Relaxed structures from a DFT study of a regular Ge-Ge bond near the interface of nitrided GeO2 on Ge(001)

They can include metastable forms and reference structures, such as a clean host or a free molecule. Learned potentials proposed many of the starting structures, and made any amorphous part.

A reaction's end (Ge125H6N8O56), relaxed in r2SCAN:
195
Lattice="11.3532 0 0 0 11.3532 0 0.4159 -0.037 28.0251" pbc="T T T"
O 5.509 0.053 0.155
O 5.671 5.468 0.201
O 0.105 6.232 0.194
Ge 6.956 6.559 0.81
Ge 4.53 10.042 0.774
Ge 1.22 0.907 0.876
Ge 9.538 3.603 1.034
Ge 4.479 4.392 0.995
Ge 1.503 7.055 1.017
Ge 10.686 10.537 1.003
Ge 7.725 1.921 1.175
Ge 5.895 8.456 2.078
Ge 0.163 2.729 2.178
Ge 8.812 0.058 2.308
Ge 8.624 5.529 2.272
Ge 0.195 8.649 2.292
Ge 2.978 11.251 2.262
Ge 5.826 2.836 2.362
Ge 2.95 5.656 2.381
Ge 10.08 7.085 3.573
Ge 7.328 9.873 3.555
Ge 4.396 1.35 3.665
Ge 1.54 4.155 3.664
Ge 4.435 7.147 3.656
Ge 10.152 1.439 3.801
Ge 7.211 4.258 3.819
Ge 1.63 9.902 3.804
Ge 0.137 5.643 5.032
Ge 5.876 11.278 5.021
Ge 2.977 2.771 5.098
Ge 5.811 5.727 5.141
Ge 8.687 8.477 5.055
Ge 0.199 -0.006 5.173
Ge 8.682 2.837 5.17
Ge 3.051 8.489 5.163
Ge 7.262 1.355 6.499
Ge 4.393 4.237 6.498
Ge 10.101 4.275 6.541
Ge 1.588 7.025 6.491
Ge 7.263 7.119 6.537
Ge 4.474 9.921 6.535
Ge 10.107 9.894 6.511
Ge 1.594 1.4 6.587
Ge 5.833 2.802 7.887
Ge 8.685 5.694 7.934
Ge 0.183 8.465 7.903
Ge 3.034 11.323 7.946
Ge 8.688 11.319 7.935
Ge 0.162 2.841 7.964
Ge 2.992 5.633 7.952
Ge 5.856 8.51 7.98
Ge 4.432 1.4 9.342
Ge 7.247 4.25 9.296
Ge 1.615 9.868 9.336
Ge 10.088 1.408 9.378
Ge 1.585 4.231 9.391
Ge 4.417 7.066 9.382
Ge 10.117 7.09 9.352
Ge 7.285 9.925 9.377
Ge 0.189 11.287 10.732
Ge 5.851 -0.002 10.755
Ge 3.016 2.792 10.773
Ge 8.639 2.879 10.754
Ge 5.857 5.632 10.771
Ge 0.177 5.684 10.773
Ge 3.009 8.482 10.828
Ge 8.701 8.497 10.771
Ge 1.617 1.323 12.158
Ge 7.195 1.474 12.162
Ge 4.436 4.203 12.188
Ge 10.063 4.319 12.169
Ge 7.29 7.071 12.181
Ge 4.484 9.924 12.207
Ge 10.132 9.89 12.183
Ge 1.574 7.051 12.256
Ge 8.674 0.055 13.44
Ge 11.471 2.781 13.416
Ge 3.038 5.588 13.609
Ge 5.906 8.481 13.617
Ge 3.081 11.323 13.647
Ge 5.772 2.801 13.706
Ge 8.697 5.753 13.69
Ge 11.478 8.451 13.689
Ge 10.047 1.451 14.867
Ge 1.518 4.087 14.857
Ge 7.352 10.027 14.913
Ge 7.282 4.238 15.003
Ge 4.468 7.042 15.007
Ge 1.642 9.879 14.995
Ge 4.382 1.366 15.249
Ge 9.994 7.201 15.3
Ge 11.563 0.082 16.157
Ge 0.338 5.682 16.246
Ge 8.726 2.859 16.35
Ge 6.028 5.786 16.415
Ge 2.758 8.125 16.351
Ge 2.52 2.542 16.508
Ge 9.049 9.265 16.514
Ge 5.973 11.272 16.503
O 1.698 6.743 16.57
O 7.243 7.011 16.923
N 1.216 1.326 17.194
H 9.657 3.701 17.216
N 10.453 10.316 17.19
O 4.937 10.179 17.459
Ge 7.237 1.59 17.785
O 11.529 4.755 17.784
N 2.959 3.62 17.999
O 5.396 5.251 17.983
O 5.697 2.459 18.066
O 3.164 8.229 18.063
N 8.065 9.397 18.112
Ge 7.316 7.782 18.515
Ge 4.692 3.775 18.603
Ge 4.535 9.034 18.726
Ge 1.537 0.653 18.848
Ge 1.554 4.451 18.849
Ge 11.097 9.623 18.787
O 1.374 10.254 18.816
O 11.207 7.879 18.859
O 5.724 7.854 19.186
O 3.195 0.971 19.283
N 8.199 1.139 19.336
O 8.371 6.876 19.531
Ge 8.424 10.627 19.491
O 1.889 5.995 19.587
O 8.53 4.042 19.831
O 0.399 0.961 20.133
O 10.024 10.181 20.069
Ge 0.49 6.88 20.161
O 0.996 3.586 20.252
O 4.13 9.722 20.268
O 4.799 3.8 20.354
Ge 3.899 0.035 20.59
Ge 8.447 2.462 20.647
Ge 8.862 5.603 20.585
O 7.178 10.117 20.591
O 5.393 0.885 20.845
O 10.578 5.849 20.826
Ge 11.628 2.333 21.194
Ge 5.382 2.541 21.43
O 1.151 7.876 21.421
O 9.925 2.414 21.611
O 7.093 2.7 21.786
O 2.871 0.114 21.985
O 8.005 5.701 22.119
Ge 7.256 10.009 22.329
O 8.191 8.53 22.531
O 1.213 2.259 22.687
O 4.199 2.592 22.745
H 5.876 10.043 22.933
O 8.292 11.307 22.944
Ge 2.79 1.545 22.992
O 5.694 7.333 22.955
Ge 7.431 7.063 23.056
Ge 1.495 7.45 23.072
O 1.617 5.673 23.265
O 3.045 8.128 23.531
O 11.515 8.298 23.855
Ge 4.469 7.341 24.197
O 2.998 0.896 24.594
O 4.171 5.651 24.575
Ge 8.558 0.082 24.672
Ge 2.501 5.148 24.725
O 7.719 6.934 24.754
O 9.286 1.644 25.007
H 7.121 4.168 25.107
Ge 11.07 9.391 25.14
O 0.504 10.966 25.142
O 9.409 9.967 25.167
O 2.587 3.478 25.251
O 6.94 -0.029 25.402
N 8.026 4.26 25.549
O 10.319 5.928 25.632
O 4.915 8.187 25.672
Ge 2.071 0.016 25.791
O 1.779 6.275 25.841
Ge 8.578 5.933 25.878
O 2.639 9.765 26.14
O 5.043 1.956 26.153
Ge 8.813 2.814 26.264
Ge 11.591 6.665 26.55
Ge 3.429 2.567 26.558
O 11.34 8.409 26.576
Ge 6.346 0.935 26.751
H 10.691 0.851 26.895
Ge 3.895 8.844 26.954
N 2.283 1.222 27.15
H 10.915 1.486 27.207
O 10.081 3.581 27.247
N 7.752 1.862 27.391
O 8.342 6.813 27.382
H 10.516 10.157 27.674
O 3.698 3.73 27.845
O 3.112 7.542 27.841

A reaction's end (Ge125H6N8O56), relaxed in r2SCAN:
195
Lattice="11.3532 0 0 0 11.3532 0 0.4159 -0.037 28.0251" pbc="T T T"
O 5.464 0.103 0.149
O 5.701 5.463 0.209
O 0.058 6.138 0.204
Ge 10.388 11.287 0.363
Ge 1.23 0.991 0.812
Ge 6.947 6.604 0.811
Ge 4.488 10.07 0.778
Ge 9.876 3.99 1.008
Ge 4.418 4.474 0.974
Ge 1.332 7.153 1.117
Ge 7.409 1.728 1.25
H 8.638 2.838 1.474
Ge 5.872 8.483 2.068
Ge 8.845 0.03 2.244
Ge 0.28 2.782 2.218
Ge 11.193 8.749 2.209
Ge 2.875 11.201 2.257
Ge 5.665 2.886 2.413
Ge 8.582 5.626 2.351
Ge 2.895 5.734 2.363
Ge 7.381 9.823 3.529
Ge 4.327 1.288 3.675
Ge 10.176 1.436 3.742
Ge 1.617 4.181 3.73
Ge 10.167 7.041 3.659
Ge 4.439 7.145 3.655
Ge 1.51 9.768 3.722
Ge 7.209 4.214 3.808
Ge 5.892 11.242 4.985
Ge 2.991 2.73 5.143
Ge 0.15 5.574 5.107
Ge 5.821 5.709 5.131
Ge 8.713 8.426 5.073
Ge 3.03 8.489 5.135
Ge 0.213 11.31 5.122
Ge 8.696 2.795 5.15
Ge 7.259 1.329 6.481
Ge 4.407 4.222 6.505
Ge 1.599 7.015 6.499
Ge 7.258 7.1 6.542
Ge 4.472 9.895 6.512
Ge 10.106 9.896 6.5
Ge 1.568 1.362 6.585
Ge 10.1 4.213 6.571
Ge 5.845 2.787 7.885
Ge 8.685 5.667 7.932
Ge 0.185 8.462 7.895
Ge 3.036 11.3 7.931
Ge 8.683 11.302 7.932
Ge 0.152 2.789 7.989
Ge 2.997 5.62 7.956
Ge 5.844 8.488 7.978
Ge 4.432 1.383 9.329
Ge 7.253 4.23 9.302
Ge 10.12 7.076 9.34
Ge 1.622 9.851 9.335
Ge 10.081 1.373 9.399
Ge 1.585 4.207 9.385
Ge 4.418 7.046 9.39
Ge 7.28 9.904 9.37
Ge 0.192 11.26 10.739
Ge 5.849 11.336 10.747
Ge 3.02 2.775 10.767
Ge 8.641 2.86 10.762
Ge 5.861 5.614 10.774
Ge 0.179 5.67 10.763
Ge 3.009 8.465 10.83
Ge 8.702 8.479 10.763
Ge 1.619 1.308 12.155
Ge 7.19 1.458 12.162
Ge 4.436 4.187 12.188
Ge 10.066 4.309 12.166
Ge 7.293 7.057 12.18
Ge 4.484 9.912 12.203
Ge 10.132 9.867 12.185
Ge 1.573 7.036 12.254
Ge 8.673 0.038 13.434
Ge 11.476 2.772 13.41
Ge 3.038 5.576 13.606
Ge 5.909 8.472 13.613
Ge 3.083 11.312 13.646
Ge 5.773 2.79 13.708
Ge 8.702 5.745 13.691
Ge 11.477 8.434 13.692
Ge 10.045 1.441 14.854
Ge 1.514 4.084 14.854
Ge 7.349 10.02 14.914
Ge 7.285 4.232 15.003
Ge 4.469 7.035 14.999
Ge 1.642 9.868 14.992
Ge 4.378 1.361 15.248
Ge 9.99 7.198 15.306
Ge 11.562 0.076 16.147
Ge 0.334 5.679 16.244
Ge 8.729 2.848 16.343
Ge 2.76 8.115 16.348
Ge 6.032 5.788 16.41
Ge 2.518 2.543 16.502
Ge 9.044 9.268 16.521
Ge 5.968 11.267 16.5
O 1.704 6.73 16.566
O 7.241 7.018 16.927
N 1.213 1.326 17.18
H 9.664 3.682 17.212
N 10.452 10.317 17.188
O 4.938 10.16 17.448
Ge 7.237 1.584 17.779
O 11.527 4.758 17.787
N 2.957 3.622 17.995
O 5.389 5.26 17.977
O 5.704 2.472 18.051
O 3.168 8.213 18.061
N 8.062 9.405 18.125
Ge 7.317 7.786 18.519
Ge 4.692 3.78 18.593
Ge 4.535 9.025 18.723
Ge 1.543 0.653 18.83
Ge 1.556 4.459 18.846
Ge 11.104 9.625 18.782
O 1.382 10.254 18.806
O 11.21 7.881 18.855
O 3.207 0.967 19.246
O 5.73 7.857 19.201
N 8.201 1.144 19.332
O 8.38 6.888 19.534
Ge 8.435 10.633 19.503
O 1.889 6.002 19.592
O 8.533 4.058 19.838
O 0.405 0.973 20.113
O 10.04 10.188 20.067
Ge 0.49 6.889 20.163
O 0.996 3.602 20.255
O 4.807 3.808 20.342
O 4.137 9.726 20.26
Ge 3.906 0.042 20.564
Ge 8.449 2.47 20.639
Ge 8.862 5.618 20.596
O 7.224 10.134 20.645
O 5.398 0.892 20.823
O 10.578 5.868 20.844
Ge 11.628 2.338 21.179
Ge 5.388 2.546 21.415
O 1.151 7.905 21.412
O 9.927 2.413 21.602
O 7.097 2.697 21.781
O 2.858 0.133 21.942
O 7.993 5.725 22.124
Ge 7.319 10.036 22.382
O 8.23 8.543 22.598
O 1.207 2.264 22.676
O 4.2 2.597 22.724
O 8.368 -0.029 23.007
Ge 2.788 1.555 22.962
O 5.71 7.404 22.995
H 5.939 10.097 22.987
Ge 7.438 7.079 23.083
Ge 1.502 7.49 23.062
O 1.603 5.713 23.254
O 3.053 8.155 23.538
O 11.536 8.336 23.863
Ge 4.467 7.363 24.219
O 3.004 0.877 24.549
O 4.174 5.659 24.529
Ge 8.616 0.075 24.739
Ge 2.505 5.16 24.686
O 7.702 6.891 24.783
O 9.357 1.614 25.152
O 2.603 3.479 25.167
Ge 11.093 9.39 25.18
O 9.421 9.933 25.22
O 0.483 10.99 25.205
O 6.981 -0.024 25.438
H 7.088 4.121 25.369
N 8.063 4.225 25.623
O 10.333 5.885 25.633
O 4.861 8.138 25.746
Ge 2.078 0.051 25.778
Ge 8.595 5.915 25.897
O 1.802 6.233 25.866
O 5.059 1.986 26.066
O 2.642 9.799 26.124
Ge 8.85 2.795 26.379
Ge 3.455 2.616 26.491
Ge 11.607 6.619 26.557
O 11.359 8.363 26.588
Ge 6.324 0.966 26.725
Ge 3.824 8.839 26.998
N 2.322 1.29 27.102
O 10.188 3.496 27.309
H 10.291 0.936 27.384
O 8.39 6.792 27.409
N 7.677 1.92 27.458
H 10.811 9.888 27.749
O 3.73 3.798 27.752
O 2.955 7.615 27.913

A reaction's end (Ge125H6N8O56), relaxed in r2SCAN:
195
Lattice="11.3532 0 0 0 11.3532 0 0.4159 -0.037 28.0251" pbc="T T T"
O 5.64 0 0.21
O 5.666 5.446 0.228
O 0.177 6.187 0.214
Ge 6.979 6.52 0.787
Ge 4.556 10.044 0.772
Ge 1.181 0.934 0.862
Ge 4.47 4.378 1.021
Ge 1.528 7.077 1.041
Ge 10.651 10.584 0.96
Ge 9.572 3.577 1.079
Ge 7.716 1.945 1.199
Ge 5.904 8.436 2.058
Ge 0.174 2.724 2.232
Ge 2.969 11.268 2.227
Ge 8.798 0.068 2.313
Ge 8.641 5.527 2.272
Ge 0.174 8.681 2.256
Ge 5.822 2.843 2.392
Ge 2.955 5.662 2.4
Ge 7.322 9.866 3.545
Ge 10.081 7.101 3.563
Ge 4.384 1.346 3.664
Ge 1.547 4.166 3.687
Ge 4.457 7.14 3.659
Ge 10.151 1.422 3.823
Ge 7.225 4.264 3.829
Ge 1.627 9.913 3.777
Ge 0.135 5.658 5.034
Ge 5.869 11.271 5.014
Ge 2.981 2.772 5.109
Ge 3.049 8.492 5.14
Ge 8.685 8.481 5.053
Ge 8.685 2.833 5.179
Ge 5.823 5.727 5.153
Ge 0.205 11.337 5.181
Ge 7.256 1.351 6.497
Ge 4.399 4.236 6.504
Ge 10.1 4.281 6.541
Ge 1.592 7.032 6.487
Ge 7.267 7.125 6.543
Ge 4.465 9.92 6.528
Ge 10.107 9.889 6.515
Ge 1.592 1.401 6.591
Ge 5.834 2.799 7.892
Ge 2.993 5.636 7.949
Ge 8.684 5.695 7.938
Ge 0.183 8.463 7.907
Ge 3.032 11.322 7.947
Ge 8.686 11.318 7.934
Ge 0.159 2.845 7.964
Ge 5.85 8.512 7.978
Ge 4.43 1.398 9.344
Ge 7.246 4.25 9.298
Ge 1.613 9.869 9.338
Ge 10.084 1.411 9.377
Ge 1.585 4.234 9.39
Ge 4.415 7.067 9.382
Ge 10.117 7.089 9.355
Ge 7.281 9.926 9.376
Ge 0.184 11.289 10.73
Ge 5.849 -0.003 10.757
Ge 3.014 2.792 10.772
Ge 8.637 2.879 10.756
Ge 5.854 5.632 10.771
Ge 0.175 5.683 10.775
Ge 3.005 8.483 10.829
Ge 8.698 8.496 10.769
Ge 1.613 1.323 12.157
Ge 7.191 1.475 12.163
Ge 4.433 4.203 12.188
Ge 10.06 4.318 12.171
Ge 7.287 7.07 12.181
Ge 4.481 9.923 12.208
Ge 10.126 9.891 12.182
Ge 1.569 7.053 12.257
Ge 8.668 0.053 13.441
Ge 11.467 2.78 13.416
Ge 3.031 5.586 13.607
Ge 5.901 8.478 13.617
Ge 3.076 11.323 13.646
Ge 5.768 2.803 13.708
Ge 8.694 5.753 13.692
Ge 11.471 8.453 13.69
Ge 10.04 1.45 14.865
Ge 1.511 4.088 14.857
Ge 7.344 10.027 14.914
Ge 7.279 4.239 15.007
Ge 4.459 7.039 15.002
Ge 1.636 9.881 14.995
Ge 4.375 1.367 15.248
Ge 9.985 7.206 15.303
Ge 11.556 0.084 16.156
Ge 0.33 5.684 16.243
Ge 2.752 8.125 16.348
Ge 8.721 2.856 16.352
Ge 6.018 5.787 16.412
Ge 2.515 2.544 16.508
Ge 9.038 9.272 16.521
Ge 5.962 11.271 16.501
O 1.696 6.74 16.564
O 7.218 7.032 16.911
N 1.209 1.331 17.192
H 9.655 3.693 17.219
N 10.446 10.318 17.192
O 4.927 10.176 17.458
Ge 7.23 1.583 17.783
O 11.526 4.761 17.784
N 2.96 3.629 17.994
O 5.401 5.254 17.988
O 5.693 2.46 18.062
O 3.161 8.219 18.06
N 8.052 9.404 18.122
Ge 7.303 7.786 18.509
Ge 4.692 3.777 18.603
Ge 4.525 9.032 18.727
Ge 1.526 0.656 18.846
Ge 1.553 4.457 18.844
O 11.198 7.876 18.846
Ge 11.096 9.621 18.784
O 1.372 10.255 18.812
O 5.72 7.863 19.2
O 3.185 0.975 19.279
N 8.188 1.13 19.337
O 8.371 6.867 19.5
Ge 8.424 10.621 19.507
O 1.877 5.999 19.595
O 8.496 4.03 19.81
O 0.382 0.962 20.127
O 10.029 10.175 20.07
O 1.002 3.577 20.239
Ge 0.463 6.872 20.152
O 4.118 9.722 20.266
O 4.8 3.798 20.354
Ge 3.888 0.035 20.586
Ge 8.431 2.457 20.64
Ge 8.839 5.59 20.559
O 7.217 10.119 20.65
O 5.384 0.881 20.836
O 10.557 5.823 20.801
Ge 11.615 2.337 21.184
Ge 5.373 2.533 21.429
O 1.089 7.875 21.424
O 9.912 2.428 21.6
O 7.086 2.682 21.794
O 2.852 0.116 21.974
O 7.968 5.688 22.084
Ge 7.324 9.996 22.386
O 8.241 8.502 22.584
O 1.197 2.269 22.678
O 4.188 2.581 22.742
O 5.72 7.401 22.947
Ge 2.769 1.545 22.983
H 5.948 10.062 22.998
O 8.383 11.265 23.027
Ge 7.439 7.042 23.059
Ge 1.47 7.441 23.064
O 1.564 5.666 23.275
O 3.023 8.151 23.474
O 11.511 8.255 23.899
Ge 4.449 7.377 24.143
O 4.149 5.671 24.413
O 2.943 0.896 24.583
Ge 2.507 5.146 24.698
O 7.717 6.779 24.744
Ge 8.63 -0.028 24.763
H 7.527 3.992 24.805
O 9.495 1.43 25.196
O 2.641 3.485 25.242
Ge 11.088 9.335 25.198
O 9.399 9.811 25.235
O 0.463 10.933 25.161
N 8.344 4.121 25.383
H 5.455 4.508 25.547
O 6.997 11.308 25.457
O 10.427 5.921 25.632
O 4.885 8.174 25.647
Ge 2.024 0.026 25.79
Ge 8.683 5.827 25.827
O 1.87 6.278 25.859
H 5.855 4.144 26.055
O 2.64 9.791 26.14
O 4.958 1.754 26.211
Ge 8.96 2.708 26.296
Ge 3.413 2.543 26.571
Ge 11.677 6.647 26.578
O 11.421 8.388 26.644
Ge 6.38 0.915 26.796
Ge 3.902 8.87 26.94
N 2.182 1.26 27.128
O 10.227 3.412 27.309
N 7.732 1.942 27.409
O 8.399 6.643 27.358
H 10.479 10.294 27.609
O 3.705 3.676 27.876
O 3.136 7.587 27.876

A reaction's end (Ge125H6N8O56), relaxed in r2SCAN:
195
Lattice="11.3532 0 0 0 11.3532 0 0.4159 -0.037 28.0251" pbc="T T T"
Ge 7.064 5.591 0.194
O 5.292 5.695 0.209
O 5.588 0.047 0.257
O 0.229 6.104 0.309
Ge 1.182 0.881 0.869
Ge 4.638 9.99 0.935
Ge 9.857 3.815 1.028
Ge 4.295 4.428 0.999
Ge 10.61 10.58 0.974
Ge 7.401 1.604 1.222
Ge 1.496 7.093 1.172
H 8.589 2.781 1.532
Ge 6.135 8.32 2.022
Ge 8.54 5.686 2.133
Ge 0.252 2.709 2.273
Ge 0.123 8.717 2.306
Ge 2.959 11.248 2.258
Ge 5.697 2.897 2.364
Ge 8.776 11.344 2.413
Ge 2.945 5.721 2.516
Ge 9.97 7.199 3.565
Ge 4.489 7.273 3.647
Ge 7.163 9.903 3.634
Ge 4.29 1.41 3.7
Ge 7.186 4.329 3.725
Ge 10.102 1.481 3.812
Ge 1.506 4.227 3.754
Ge 1.581 9.954 3.82
Ge 11.389 5.719 5.034
Ge 5.809 0.031 5.069
Ge 8.627 2.911 5.141
Ge 5.781 5.781 5.115
Ge 8.591 8.564 5.1
Ge 0.15 0.04 5.193
Ge 2.923 2.836 5.169
Ge 3.012 8.521 5.157
Ge 7.206 1.449 6.515
Ge 4.38 4.3 6.51
Ge 10.035 4.33 6.546
Ge 1.527 7.091 6.489
Ge 10.06 9.944 6.534
Ge 4.408 9.976 6.542
Ge 1.536 1.442 6.62
Ge 7.215 7.146 6.554
Ge 8.639 0.034 7.936
Ge 5.795 2.876 7.922
Ge 2.945 5.691 7.941
Ge 0.137 8.521 7.925
Ge 2.982 0.011 7.969
Ge 11.456 2.893 7.973
Ge 8.632 5.739 7.957
Ge 5.802 8.557 7.978
Ge 4.389 1.447 9.348
Ge 7.202 4.308 9.332
Ge 10.036 1.462 9.395
Ge 1.543 4.282 9.386
Ge 4.362 7.122 9.386
Ge 10.067 7.139 9.359
Ge 1.565 9.921 9.361
Ge 7.239 9.977 9.371
Ge 11.494 -0.011 10.75
Ge 5.809 0.044 10.758
Ge 2.97 2.836 10.771
Ge 8.594 2.928 10.777
Ge 5.804 5.693 10.784
Ge 11.479 5.73 10.767
Ge 2.963 8.534 10.841
Ge 8.657 8.551 10.775
Ge 1.577 1.376 12.171
Ge 7.152 1.515 12.173
Ge 4.392 4.24 12.187
Ge 10.027 4.366 12.181
Ge 1.514 7.099 12.245
Ge 7.242 7.128 12.187
Ge 10.09 9.938 12.198
Ge 4.448 9.971 12.214
Ge 11.434 2.832 13.436
Ge 8.628 0.096 13.452
Ge 2.964 5.619 13.573
Ge 5.859 8.523 13.629
Ge 3.049 0.018 13.652
Ge 5.734 2.846 13.715
Ge 8.655 5.804 13.688
Ge 11.448 8.499 13.704
Ge 10.011 1.488 14.873
Ge 1.49 4.135 14.877
Ge 7.323 10.054 14.926
Ge 7.25 4.286 15.006
Ge 4.384 7.055 14.955
Ge 1.631 9.92 15.013
Ge 4.357 1.398 15.261
Ge 9.966 7.231 15.299
Ge 11.544 0.124 16.158
Ge 8.703 2.913 16.348
Ge 0.317 5.736 16.263
Ge 5.929 5.821 16.37
Ge 2.755 8.157 16.374
Ge 2.505 2.583 16.519
Ge 9.05 9.299 16.506
Ge 5.958 11.303 16.518
O 1.622 6.845 16.641
O 6.984 7.218 16.779
N 1.203 1.364 17.198
H 9.645 3.757 17.195
N 10.452 10.342 17.194
O 4.977 10.215 17.535
Ge 7.225 1.631 17.775
O 11.503 4.8 17.794
N 2.932 3.639 18.032
O 5.36 5.299 17.975
O 5.697 2.51 18.095
O 3.273 8.182 18.063
N 8.088 9.391 18.115
Ge 7.311 7.774 18.423
Ge 4.675 3.819 18.619
Ge 1.561 0.664 18.831
Ge 4.599 9.027 18.768
Ge 11.105 9.654 18.79
O 1.392 10.265 18.786
Ge 1.514 4.468 18.866
O 11.232 7.92 18.92
O 8.456 6.612 19.007
O 3.222 0.972 19.256
N 8.208 1.136 19.297
O 5.822 7.895 19.302
Ge 8.424 10.635 19.474
O 1.873 5.994 19.629
O 8.643 3.946 19.717
O 0.447 0.957 20.141
O 10.027 10.217 20.067
O 0.844 3.636 20.243
Ge 0.495 6.906 20.214
Ge 8.86 5.578 20.336
O 4.133 9.724 20.289
O 4.777 3.828 20.374
Ge 3.914 0.047 20.579
Ge 8.465 2.431 20.614
O 7.166 10.21 20.591
O 5.397 0.912 20.843
O 10.496 5.954 20.838
Ge 11.616 2.322 21.196
Ge 5.385 2.563 21.433
O 1.217 7.834 21.497
O 9.911 2.345 21.631
O 7.716 5.756 21.649
O 7.112 2.724 21.751
O 2.869 0.131 21.96
Ge 7.262 9.957 22.307
O 8.239 8.496 22.351
O 1.222 2.278 22.676
O 4.21 2.58 22.764
Ge 7.631 6.973 22.899
H 5.881 9.925 22.91
Ge 2.788 1.541 22.994
O 8.291 11.199 23.043
Ge 1.647 7.364 23.117
O 1.718 5.591 23.315
O 5.984 7.277 23.351
O 3.234 7.996 23.537
O 11.677 8.127 23.985
O 8.773 6.511 24.109
H 8.339 3.594 24.31
Ge 4.587 7.237 24.381
O 2.931 0.836 24.578
O 4.288 5.526 24.623
Ge 2.608 5.064 24.76
Ge 8.595 11.163 24.765
O 9.507 1.226 25.235
O 2.618 3.384 25.231
Ge 11.103 9.203 25.222
O 9.401 9.644 25.152
O 0.465 10.806 25.244
N 8.385 3.855 25.292
Ge 8.923 5.565 25.535
O 6.96 11.162 25.482
Ge 2.046 11.289 25.794
O 10.635 5.503 25.891
O 1.987 6.217 25.919
O 4.948 8.067 25.871
O 2.763 9.741 26.094
O 4.995 1.815 26.202
Ge 9.012 2.514 26.337
Ge 3.387 2.476 26.573
Ge 0.442 6.532 26.65
O 11.328 8.228 26.674
Ge 6.341 0.845 26.76
O 8.081 6.431 26.809
N 2.195 1.173 27.132
Ge 3.933 8.865 27.083
N 7.752 1.772 27.42
O 10.308 3.082 27.397
H 10.436 10.262 27.626
O 3.576 3.641 27.868
H 7.709 4.06 27.914
O 2.961 7.669 27.929
